Relaxed crystal structures

Na3Cd2IrO6 (C2/m), relaxed in PBE:
{"group": "C2/m", "cell": {"a": 5.782, "b": 9.968, "c": 5.734, "beta": 110.4}, "sites": [["Na", "2a", 0, 0, 0], ["Na", "4g", 0, 0.3355, 0], ["Cd", "4h", 0, 0.1675, 0.5], ["Ir", "2d", 0, 0.5, 0.5], ["O", "4i", 0.2816, 0, 0.7033], ["O", "8j", 0.2141, 0.3556, 0.714]]}

CdCr2O4 (Fd-3m), relaxed in PBE:
{"group": "Fd-3m", "origin": 2, "cell": {"a": 8.673}, "sites": [["Cd", "8a", 0.125, 0.125, 0.125], ["Cr", "16d", 0.5, 0.5, 0.5], ["O", "32e", 0.2688, 0.2688, 0.2688]]}

Cd2Mn3O8 (C2/m), relaxed in PBE:
{"group": "C2/m", "cell": {"a": 10.919, "b": 5.855, "c": 4.969, "beta": 108.83}, "sites": [["Cd", "4i", 0.7211, 0, 0.6598], ["Mn", "2c", 0, 0, 0.5], ["Mn", "4g", 0, 0.2596, 0], ["O", "8j", 0.1025, 0.2215, 0.3881], ["O", "4i", 0.0959, 0, 0.8995], ["O", "4i", 0.6018, 0, 0.9505]]}

CdVO3 (Pnma), relaxed in PBE:
{"group": "Pnma", "cell": {"a": 14.497, "b": 3.596, "c": 5.366}, "sites": [["Cd", "4c", 0.1818, 0.75, 0.6123], ["V", "4c", 0.0819, 0.25, 0.0689], ["O", "4c", 0.1907, 0.25, 0.8714], ["O", "4c", 0.9453, 0.25, 0.0449], ["O", "4c", 0.1149, 0.25, 0.3691]]}

Cd2CrSbO6 (P21/c), relaxed in PBE:
{"group": "P2_1/n", "cell": {"a": 5.428, "b": 5.525, "c": 7.785, "beta": 89.76}, "sites": [["Cd", "4e", 0.9889, 0.0434, 0.2482], ["Cr", "2c", 0, 0.5, 0], ["Sb", "2b", 0.5, 0, 0], ["O", "4e", 0.1033, 0.4603, 0.2496], ["O", "4e", 0.7, 0.2976, 0.0562], ["O", "4e", 0.6996, 0.2966, 0.4463]]}

CdMnO3 (R-3), relaxed in PBE:
{"group": "R-3", "cell": {"a": 5.156, "c": 15.084}, "sites": [["Cd", "6c", 0, 0, 0.3671], ["Mn", "6c", 0, 0, 0.1615], ["O", "18f", 0.3227, 0.0485, 0.2371]]}

CdMnO3 (Fd-3m), relaxed in PBE:
{"group": "Fd-3m", "origin": 2, "cell": {"a": 9.796}, "sites": [["Cd", "16d", 0.5, 0.5, 0.5], ["Mn", "16c", 0, 0, 0], ["O", "48f", 0.3283, 0.125, 0.125]]}

La2CdMnO6 (P21/c), relaxed in PBE:
{"group": "P2_1/n", "cell": {"a": 5.621, "b": 5.874, "c": 8.047, "beta": 90.23}, "sites": [["La", "4e", 0.9849, 0.0564, 0.2484], ["Cd", "2c", 0, 0.5, 0], ["Mn", "2b", 0.5, 0, 0], ["O", "4e", 0.103, 0.4596, 0.2735], ["O", "4e", 0.6743, 0.2741, 0.0612], ["O", "4e", 0.7212, 0.3212, 0.4517]]}

La2CdIrO6 (P21/c), relaxed in PBE:
{"group": "P2_1/n", "cell": {"a": 5.65, "b": 6.06, "c": 8.146, "beta": 90.43}, "sites": [["La", "4e", 0.9784, 0.0671, 0.2493], ["Cd", "2c", 0, 0.5, 0], ["Ir", "2b", 0.5, 0, 0], ["O", "4e", 0.1176, 0.4521, 0.2679], ["O", "4e", 0.6686, 0.2867, 0.0662], ["O", "4e", 0.7045, 0.32, 0.4454]]}
